Relaxed structures from a DFT study of these cases:
- imidazole adsorbed on bare Mo(110)
- the reaction imidazole → C3H3N2* + H* (by C-H scission) on bare Mo(110)
- the reaction imidazole → N2C3H3* + H* (by N-H scission) on bare Mo(110)

They can include metastable forms and reference structures, such as a clean host or a free molecule. Learned potentials proposed many of the starting structures, and made any amorphous part.

A slab (C3H4Mo64N2), relaxed in r2SCAN+rVV10 with the first 32 atoms held:
73
Lattice="10.8912 0 0 -3.6304 10.2683 0 0 0 25" pbc="T T F"
Mo 0.908 1.284 6
Mo 3.63 1.284 6
Mo 6.353 1.284 6
Mo 9.076 1.284 6
Mo 0 3.851 6
Mo 2.723 3.851 6
Mo 5.446 3.851 6
Mo 8.168 3.851 6
Mo -0.908 6.418 6
Mo 1.815 6.418 6
Mo 4.538 6.418 6
Mo 7.261 6.418 6
Mo -1.815 8.985 6
Mo 0.908 8.985 6
Mo 3.63 8.985 6
Mo 6.353 8.985 6
Mo 0 0 8.223
Mo 2.723 0 8.223
Mo 5.446 0 8.223
Mo 8.168 0 8.223
Mo -0.908 2.567 8.223
Mo 1.815 2.567 8.223
Mo 4.538 2.567 8.223
Mo 7.261 2.567 8.223
Mo -1.815 5.134 8.223
Mo 0.908 5.134 8.223
Mo 3.63 5.134 8.223
Mo 6.353 5.134 8.223
Mo -2.723 7.701 8.223
Mo 0 7.701 8.223
Mo 2.723 7.701 8.223
Mo 5.446 7.701 8.223
Mo 2.728 3.841 10.446
Mo 8.192 3.871 10.421
Mo 4.541 6.415 10.447
Mo 0.884 8.953 10.411
Mo 6.341 8.994 10.45
Mo 0.907 1.288 10.457
Mo 3.635 1.276 10.47
Mo 6.349 1.259 10.459
Mo 9.066 1.29 10.481
Mo 0.016 3.843 10.458
Mo 5.452 3.84 10.457
Mo -0.907 6.415 10.461
Mo 1.817 6.411 10.455
Mo 7.252 6.429 10.451
Mo -1.814 8.985 10.452
Mo 3.626 8.98 10.451
Mo -1.781 5.167 12.541
Mo -0.896 2.554 12.642
Mo 1.813 2.559 12.598
Mo 7.323 2.694 12.631
Mo 0.923 5.122 12.592
Mo 3.663 5.11 12.582
Mo 6.36 5.166 12.597
Mo -2.72 7.719 12.588
Mo 0.007 7.713 12.572
Mo 2.721 7.691 12.58
Mo 5.429 7.71 12.593
Mo 1.815 10.209 12.607
Mo -0.885 10.266 12.585
Mo 7.259 10.267 12.585
Mo 4.524 2.621 12.684
Mo 4.602 10.209 12.725
N 5.893 2.111 14.272
C 6.245 0.723 14.527
N 7.731 0.731 14.717
C 8.144 2.151 14.655
C 6.936 2.972 14.717
H 9.048 2.394 15.211
H 6.733 3.838 15.338
H 5.75 0.311 15.414
H 8.026 0.238 15.556

A slab (C3H4Mo64N2), relaxed in r2SCAN+rVV10 with the first 32 atoms held:
73
Lattice="10.8912 0 0 -3.6304 10.2683 0 0 0 25" pbc="T T F"
Mo 0.908 1.284 6
Mo 3.63 1.284 6
Mo 6.353 1.284 6
Mo 9.076 1.284 6
Mo 0 3.851 6
Mo 2.723 3.851 6
Mo 5.446 3.851 6
Mo 8.168 3.851 6
Mo -0.908 6.418 6
Mo 1.815 6.418 6
Mo 4.538 6.418 6
Mo 7.261 6.418 6
Mo -1.815 8.985 6
Mo 0.908 8.985 6
Mo 3.63 8.985 6
Mo 6.353 8.985 6
Mo 0 0 8.223
Mo 2.723 0 8.223
Mo 5.446 0 8.223
Mo 8.168 0 8.223
Mo -0.908 2.567 8.223
Mo 1.815 2.567 8.223
Mo 4.538 2.567 8.223
Mo 7.261 2.567 8.223
Mo -1.815 5.134 8.223
Mo 0.908 5.134 8.223
Mo 3.63 5.134 8.223
Mo 6.353 5.134 8.223
Mo -2.723 7.701 8.223
Mo 0 7.701 8.223
Mo 2.723 7.701 8.223
Mo 5.446 7.701 8.223
Mo 3.635 1.292 10.437
Mo -0.004 3.856 10.441
Mo 1.815 6.416 10.441
Mo 7.253 6.405 10.434
Mo 3.627 8.986 10.44
Mo 0.926 1.29 10.453
Mo 6.355 1.283 10.456
Mo 9.087 1.274 10.454
Mo 5.444 3.848 10.464
Mo 2.717 3.857 10.462
Mo 8.168 3.851 10.455
Mo -0.919 6.424 10.459
Mo 4.536 6.42 10.46
Mo -1.83 8.991 10.456
Mo 0.895 8.995 10.461
Mo 6.361 8.978 10.463
Mo 5.48 0.006 12.576
Mo 1.807 2.603 12.567
Mo 4.542 2.574 12.578
Mo 7.258 2.579 12.595
Mo 9.977 2.568 12.581
Mo 0.887 5.142 12.589
Mo 3.627 5.138 12.59
Mo 6.348 5.125 12.589
Mo 9.071 5.13 12.58
Mo 0.035 7.681 12.589
Mo 2.711 7.703 12.586
Mo 5.421 7.701 12.563
Mo 4.519 10.259 12.585
Mo 2.74 0.029 12.707
Mo 10.858 0.03 12.693
Mo 8.145 7.662 12.662
C -1.113 8.631 14.449
N -2.51 8.249 14.742
C 1.425 0.277 14.824
C -3.231 9.527 14.784
N -0.936 10.002 14.774
H -0.365 7.961 14.906
H 1.292 1.268 15.236
H 6.793 9.548 15.432
H -2.631 7.649 15.553

A slab (C3H4Mo64N2), relaxed in r2SCAN+rVV10 with the first 32 atoms held:
73
Lattice="10.8912 0 0 -3.6304 10.2683 0 0 0 25" pbc="T T F"
Mo 0.908 1.284 6
Mo 3.63 1.284 6
Mo 6.353 1.284 6
Mo 9.076 1.284 6
Mo 0 3.851 6
Mo 2.723 3.851 6
Mo 5.446 3.851 6
Mo 8.168 3.851 6
Mo -0.908 6.418 6
Mo 1.815 6.418 6
Mo 4.538 6.418 6
Mo 7.261 6.418 6
Mo -1.815 8.985 6
Mo 0.908 8.985 6
Mo 3.63 8.985 6
Mo 6.353 8.985 6
Mo 0 0 8.223
Mo 2.723 0 8.223
Mo 5.446 0 8.223
Mo 8.168 0 8.223
Mo -0.908 2.567 8.223
Mo 1.815 2.567 8.223
Mo 4.538 2.567 8.223
Mo 7.261 2.567 8.223
Mo -1.815 5.134 8.223
Mo 0.908 5.134 8.223
Mo 3.63 5.134 8.223
Mo 6.353 5.134 8.223
Mo -2.723 7.701 8.223
Mo 0 7.701 8.223
Mo 2.723 7.701 8.223
Mo 5.446 7.701 8.223
Mo 3.617 1.27 10.431
Mo 9.076 1.284 10.447
Mo -0.006 3.851 10.447
Mo -0.91 6.419 10.449
Mo 1.825 6.412 10.449
Mo 7.278 6.431 10.427
Mo 3.629 8.987 10.445
Mo 0.899 1.291 10.465
Mo 6.345 1.292 10.456
Mo 2.729 3.84 10.463
Mo 5.435 3.857 10.451
Mo 8.163 3.856 10.457
Mo 4.548 6.411 10.469
Mo -1.815 8.987 10.463
Mo 0.909 8.985 10.452
Mo 6.35 8.987 10.463
Mo 0.001 0.016 12.594
Mo 8.161 0.012 12.587
Mo 1.796 2.573 12.6
Mo 7.291 2.567 12.601
Mo 9.973 2.581 12.59
Mo 0.895 5.149 12.575
Mo 9.059 5.145 12.587
Mo -0.008 7.697 12.592
Mo 2.716 7.727 12.586
Mo 5.438 7.724 12.579
Mo 8.154 7.691 12.582
Mo -0.919 10.246 12.57
Mo 1.83 10.238 12.582
Mo 4.512 2.507 12.663
Mo 6.356 5.131 12.669
Mo 3.56 5.198 12.69
C 5.93 3.448 14.503
C 3.686 3.45 14.648
N 4.79 2.624 14.726
C 5.56 4.882 14.7
N 4.079 4.841 14.779
H 6.852 3.051 14.95
H 2.769 3.154 15.151
H 3.651 5.364 15.534
H 6.013 5.438 15.518

A slab (C3H4Mo64N2), relaxed in r2SCAN+rVV10 with the first 32 atoms held:
73
Lattice="10.8912 0 0 -3.6304 10.2683 0 0 0 25" pbc="T T F"
Mo 0.908 1.284 6
Mo 3.63 1.284 6
Mo 6.353 1.284 6
Mo 9.076 1.284 6
Mo 0 3.851 6
Mo 2.723 3.851 6
Mo 5.446 3.851 6
Mo 8.168 3.851 6
Mo -0.908 6.418 6
Mo 1.815 6.418 6
Mo 4.538 6.418 6
Mo 7.261 6.418 6
Mo -1.815 8.985 6
Mo 0.908 8.985 6
Mo 3.63 8.985 6
Mo 6.353 8.985 6
Mo 0 0 8.223
Mo 2.723 0 8.223
Mo 5.446 0 8.223
Mo 8.168 0 8.223
Mo -0.908 2.567 8.223
Mo 1.815 2.567 8.223
Mo 4.538 2.567 8.223
Mo 7.261 2.567 8.223
Mo -1.815 5.134 8.223
Mo 0.908 5.134 8.223
Mo 3.63 5.134 8.223
Mo 6.353 5.134 8.223
Mo -2.723 7.701 8.223
Mo 0 7.701 8.223
Mo 2.723 7.701 8.223
Mo 5.446 7.701 8.223
Mo 0.911 1.281 10.448
Mo 3.613 1.269 10.427
Mo 9.067 1.289 10.449
Mo 0.006 3.849 10.447
Mo 1.815 6.417 10.448
Mo 7.274 6.431 10.43
Mo 3.632 8.982 10.444
Mo 6.343 1.289 10.469
Mo 2.729 3.845 10.458
Mo 5.456 3.844 10.451
Mo 8.163 3.86 10.463
Mo -0.899 6.41 10.465
Mo 4.546 6.41 10.456
Mo -1.815 8.982 10.464
Mo 0.911 8.982 10.463
Mo 6.352 8.984 10.452
Mo 0.007 0.006 12.592
Mo 2.738 0.011 12.581
Mo -0.891 2.552 12.575
Mo 1.832 2.556 12.588
Mo -1.796 5.129 12.599
Mo 0.918 5.123 12.591
Mo 3.6 5.134 12.6
Mo -2.709 7.726 12.569
Mo -0.001 7.685 12.595
Mo 2.731 7.69 12.587
Mo 5.432 7.731 12.583
Mo 1.822 10.245 12.58
Mo 4.545 10.244 12.585
Mo 7.331 2.503 12.689
Mo 4.536 2.571 12.668
Mo 6.381 5.196 12.66
C 4.965 4.257 14.505
C 7.209 4.261 14.644
C 5.34 2.824 14.699
N 6.101 5.084 14.726
N 6.82 2.869 14.778
H 4.041 4.65 14.951
H 8.124 4.561 15.148
H 4.888 2.264 15.514
H 7.247 2.35 15.537

A slab (C3H4Mo64N2), relaxed in r2SCAN+rVV10 with the first 32 atoms held:
73
Lattice="10.8912 0 0 -3.6304 10.2683 0 0 0 25" pbc="T T F"
Mo 0.908 1.284 6
Mo 3.63 1.284 6
Mo 6.353 1.284 6
Mo 9.076 1.284 6
Mo 0 3.851 6
Mo 2.723 3.851 6
Mo 5.446 3.851 6
Mo 8.168 3.851 6
Mo -0.908 6.418 6
Mo 1.815 6.418 6
Mo 4.538 6.418 6
Mo 7.261 6.418 6
Mo -1.815 8.985 6
Mo 0.908 8.985 6
Mo 3.63 8.985 6
Mo 6.353 8.985 6
Mo 0 0 8.223
Mo 2.723 0 8.223
Mo 5.446 0 8.223
Mo 8.168 0 8.223
Mo -0.908 2.567 8.223
Mo 1.815 2.567 8.223
Mo 4.538 2.567 8.223
Mo 7.261 2.567 8.223
Mo -1.815 5.134 8.223
Mo 0.908 5.134 8.223
Mo 3.63 5.134 8.223
Mo 6.353 5.134 8.223
Mo -2.723 7.701 8.223
Mo 0 7.701 8.223
Mo 2.723 7.701 8.223
Mo 5.446 7.701 8.223
Mo 9.072 1.283 10.445
Mo 0.008 3.844 10.447
Mo 5.453 3.867 10.432
Mo -0.91 6.419 10.45
Mo 1.812 6.424 10.448
Mo -1.823 8.963 10.427
Mo 3.629 8.985 10.448
Mo 0.917 1.277 10.47
Mo 3.62 1.291 10.452
Mo 6.342 1.29 10.456
Mo 2.735 3.848 10.462
Mo 8.169 3.849 10.451
Mo 4.528 6.423 10.464
Mo 7.259 6.415 10.462
Mo 0.899 8.989 10.457
Mo 6.349 8.988 10.463
Mo 8.154 0.005 12.587
Mo 10.868 -0.001 12.581
Mo 7.292 2.564 12.582
Mo 9.956 2.564 12.586
Mo -1.812 5.143 12.59
Mo 0.888 5.139 12.574
Mo 3.617 5.148 12.6
Mo 6.369 5.152 12.569
Mo -2.718 7.718 12.582
Mo -0.017 7.715 12.588
Mo 2.707 7.706 12.589
Mo 5.432 7.693 12.594
Mo 1.826 10.24 12.602
Mo 1.729 2.613 12.69
Mo 4.583 2.61 12.667
Mo -0.904 10.266 12.668
C 4.168 0.958 14.507
C 2.694 0.821 14.703
N 4.559 2.308 14.731
C 3.409 3.068 14.652
N 2.232 2.228 14.779
H 4.854 0.224 14.952
H 3.377 4.031 15.155
H 2.326 0.207 15.522
H 1.592 2.456 15.531

A slab (C3H4Mo64N2), relaxed in r2SCAN+rVV10 with the first 32 atoms held:
73
Lattice="10.8912 0 0 -3.6304 10.2683 0 0 0 25" pbc="T T F"
Mo 0.908 1.284 6
Mo 3.63 1.284 6
Mo 6.353 1.284 6
Mo 9.076 1.284 6
Mo 0 3.851 6
Mo 2.723 3.851 6
Mo 5.446 3.851 6
Mo 8.168 3.851 6
Mo -0.908 6.418 6
Mo 1.815 6.418 6
Mo 4.538 6.418 6
Mo 7.261 6.418 6
Mo -1.815 8.985 6
Mo 0.908 8.985 6
Mo 3.63 8.985 6
Mo 6.353 8.985 6
Mo 0 0 8.223
Mo 2.723 0 8.223
Mo 5.446 0 8.223
Mo 8.168 0 8.223
Mo -0.908 2.567 8.223
Mo 1.815 2.567 8.223
Mo 4.538 2.567 8.223
Mo 7.261 2.567 8.223
Mo -1.815 5.134 8.223
Mo 0.908 5.134 8.223
Mo 3.63 5.134 8.223
Mo 6.353 5.134 8.223
Mo -2.723 7.701 8.223
Mo 0 7.701 8.223
Mo 2.723 7.701 8.223
Mo 5.446 7.701 8.223
Mo 9.075 1.284 10.446
Mo -0.004 3.849 10.447
Mo 2.709 3.826 10.422
Mo -0.906 6.417 10.443
Mo 1.821 6.418 10.45
Mo 7.263 6.432 10.449
Mo 6.359 9.005 10.428
Mo 0.91 1.279 10.46
Mo 3.643 1.28 10.465
Mo 6.357 1.282 10.453
Mo 5.445 3.855 10.472
Mo 8.152 3.864 10.464
Mo 4.558 6.409 10.468
Mo -1.805 8.984 10.467
Mo 0.915 8.976 10.457
Mo 3.634 8.981 10.46
Mo 2.743 0.014 12.592
Mo 8.183 0.005 12.588
Mo 1.784 2.537 12.567
Mo 7.289 2.529 12.579
Mo -0.902 2.564 12.588
Mo 4.567 2.568 12.614
Mo -1.806 5.134 12.583
Mo 0.881 5.141 12.563
Mo 3.57 5.061 12.569
Mo 5.397 7.649 12.641
Mo -2.678 7.708 12.562
Mo 0.038 7.688 12.597
Mo 2.752 7.752 12.643
Mo 7.245 10.238 12.578
Mo 1.83 10.261 12.594
Mo 6.419 5.143 12.805
C 4.783 4.583 14.592
C 4.282 6.891 14.592
N 3.701 5.535 14.662
C 5.752 6.635 14.668
N 6.005 5.235 14.812
H 4.626 3.639 15.114
H 2.969 5.379 15.344
H 6.397 7.276 15.258
H 3.851 7.564 15.332

A slab (C3H4Mo64N2), relaxed in r2SCAN+rVV10 with the first 32 atoms held:
73
Lattice="10.8912 0 0 -3.6304 10.2683 0 0 0 25" pbc="T T F"
Mo 0.908 1.284 6
Mo 3.63 1.284 6
Mo 6.353 1.284 6
Mo 9.076 1.284 6
Mo 0 3.851 6
Mo 2.723 3.851 6
Mo 5.446 3.851 6
Mo 8.168 3.851 6
Mo -0.908 6.418 6
Mo 1.815 6.418 6
Mo 4.538 6.418 6
Mo 7.261 6.418 6
Mo -1.815 8.985 6
Mo 0.908 8.985 6
Mo 3.63 8.985 6
Mo 6.353 8.985 6
Mo 0 0 8.223
Mo 2.723 0 8.223
Mo 5.446 0 8.223
Mo 8.168 0 8.223
Mo -0.908 2.567 8.223
Mo 1.815 2.567 8.223
Mo 4.538 2.567 8.223
Mo 7.261 2.567 8.223
Mo -1.815 5.134 8.223
Mo 0.908 5.134 8.223
Mo 3.63 5.134 8.223
Mo 6.353 5.134 8.223
Mo -2.723 7.701 8.223
Mo 0 7.701 8.223
Mo 2.723 7.701 8.223
Mo 5.446 7.701 8.223
Mo 3.613 1.264 10.437
Mo 9.069 1.286 10.45
Mo -0.001 3.852 10.443
Mo 5.445 3.857 10.449
Mo 1.825 6.412 10.449
Mo 7.276 6.438 10.437
Mo 3.633 8.983 10.442
Mo 0.9 1.286 10.454
Mo 6.347 1.279 10.459
Mo 2.727 3.849 10.463
Mo 8.168 3.855 10.455
Mo -0.904 6.418 10.457
Mo 4.542 6.414 10.461
Mo -1.82 8.984 10.456
Mo 0.912 8.98 10.459
Mo 6.35 8.988 10.456
Mo 0.009 0.007 12.591
Mo 2.701 0.013 12.601
Mo 8.142 0.019 12.592
Mo 4.504 2.532 12.63
Mo 1.764 2.587 12.579
Mo 7.251 2.581 12.647
Mo 9.956 2.588 12.592
Mo -1.803 5.133 12.585
Mo 0.928 5.123 12.592
Mo 6.378 5.157 12.594
Mo -2.722 7.713 12.582
Mo 0.015 7.694 12.58
Mo 2.747 7.684 12.589
Mo 5.445 7.724 12.579
Mo 1.846 10.232 12.597
Mo 3.632 5.127 12.656
H 4.164 0.877 13.704
C 6.025 3.462 14.251
N 4.86 4.272 14.275
N 6.321 3.243 15.578
C 4.523 4.499 15.61
H 7.112 2.693 15.87
H 3.667 5.097 15.871
C 5.42 3.863 16.4
H 5.488 3.808 17.474

A slab (C3H4Mo64N2), relaxed in r2SCAN+rVV10 with the first 32 atoms held:
73
Lattice="10.8912 0 0 -3.6304 10.2683 0 0 0 25" pbc="T T F"
Mo 0.908 1.284 6
Mo 3.63 1.284 6
Mo 6.353 1.284 6
Mo 9.076 1.284 6
Mo 0 3.851 6
Mo 2.723 3.851 6
Mo 5.446 3.851 6
Mo 8.168 3.851 6
Mo -0.908 6.418 6
Mo 1.815 6.418 6
Mo 4.538 6.418 6
Mo 7.261 6.418 6
Mo -1.815 8.985 6
Mo 0.908 8.985 6
Mo 3.63 8.985 6
Mo 6.353 8.985 6
Mo 0 0 8.223
Mo 2.723 0 8.223
Mo 5.446 0 8.223
Mo 8.168 0 8.223
Mo -0.908 2.567 8.223
Mo 1.815 2.567 8.223
Mo 4.538 2.567 8.223
Mo 7.261 2.567 8.223
Mo -1.815 5.134 8.223
Mo 0.908 5.134 8.223
Mo 3.63 5.134 8.223
Mo 6.353 5.134 8.223
Mo -2.723 7.701 8.223
Mo 0 7.701 8.223
Mo 2.723 7.701 8.223
Mo 5.446 7.701 8.223
Mo 3.638 1.297 10.432
Mo 0 3.854 10.438
Mo 1.814 6.419 10.44
Mo 7.248 6.407 10.435
Mo -1.822 8.989 10.449
Mo 3.626 8.987 10.44
Mo 0.926 1.278 10.458
Mo 6.355 1.277 10.453
Mo 9.085 1.275 10.451
Mo 8.169 3.848 10.461
Mo 2.717 3.854 10.454
Mo 5.445 3.854 10.467
Mo -0.921 6.425 10.458
Mo 4.531 6.423 10.453
Mo 0.894 9.001 10.464
Mo 6.361 8.971 10.459
Mo 5.467 0.016 12.572
Mo 8.165 0.012 12.58
Mo -0.881 2.553 12.571
Mo 1.812 2.592 12.569
Mo 4.534 2.583 12.576
Mo 7.271 2.569 12.621
Mo -1.802 5.096 12.591
Mo 0.897 5.126 12.589
Mo 3.624 5.139 12.587
Mo 6.324 5.142 12.592
Mo 0.044 7.66 12.576
Mo 2.726 7.707 12.584
Mo 5.414 7.701 12.565
Mo 2.738 0.02 12.708
Mo 10.876 0.012 12.66
Mo 8.147 7.693 12.7
H 7.614 4.237 13.707
C -1.132 8.487 14.484
H -0.248 7.86 14.756
N -2.4 7.954 14.752
C 7.672 9.088 14.825
N -1.047 9.859 14.756
C -2.387 10.259 14.828
H 0.996 0.935 15.291
H 6.699 9.01 15.287
